Relaxed structures: P4/mmm TiAl(110) on I4/mmm Bi2O2Se(103)

4 cells of TiAl(110) on 2 of Bi2O2Se(103), with [1-10] along [010]; the film is strained by +4.0% and −2.1% in the plane and −0.7% along its normal. The learned potential PET-MAD placed the film on the substrate, for up to three pairs of terminations. DFT then relaxed up to 6 Å on each side of the interface, with the rest of the substrate held and the rest of the film rigid, and the same atoms of each slab alone.

The strained slab of P4/mmm TiAl(110) alone (24 Al and 24 Ti atoms), relaxed in r2SCAN+rVV10:
48
Lattice="3.8845 0 0 0 16.8887 0 0 0 23.04" pbc="T T F"
Al 0.015 1.944 6.606
Ti 1.957 4.055 6.634
Al 0.015 6.166 6.606
Ti 1.957 8.277 6.633
Al 0.015 10.388 6.606
Ti 1.957 12.499 6.634
Al 0.015 14.61 6.606
Ti 1.957 16.722 6.634
Al 1.957 1.944 8.523
Al 1.957 6.166 8.523
Al 1.957 10.388 8.523
Al 1.957 14.61 8.523
Ti 0.015 4.055 8.58
Ti 0.015 8.277 8.58
Ti 0.015 12.499 8.58
Ti 0.015 16.722 8.58
Al 0.016 1.944 10.527
Ti 1.958 4.055 10.536
Al 0.016 6.166 10.527
Ti 1.958 8.277 10.536
Al 0.016 10.388 10.527
Ti 1.958 12.499 10.536
Al 0.016 14.611 10.527
Ti 1.958 16.722 10.536
Al 1.958 1.944 12.494
Ti 0.017 4.056 12.487
Al 1.958 6.166 12.494
Ti 0.017 8.278 12.487
Al 1.958 10.388 12.494
Ti 0.017 12.5 12.487
Al 1.958 14.61 12.494
Ti 0.017 16.722 12.487
Ti 1.96 4.054 14.444
Ti 1.96 8.276 14.444
Ti 1.96 12.498 14.444
Ti 1.96 16.721 14.444
Al 0.016 1.944 14.471
Al 0.016 6.166 14.471
Al 0.016 10.388 14.471
Al 0.016 14.61 14.471
Al 1.957 1.942 16.398
Ti 0.015 4.056 16.384
Al 1.957 6.165 16.398
Ti 0.015 8.279 16.384
Al 1.957 10.387 16.398
Ti 0.015 12.501 16.384
Al 1.957 14.609 16.398
Ti 0.015 16.723 16.384
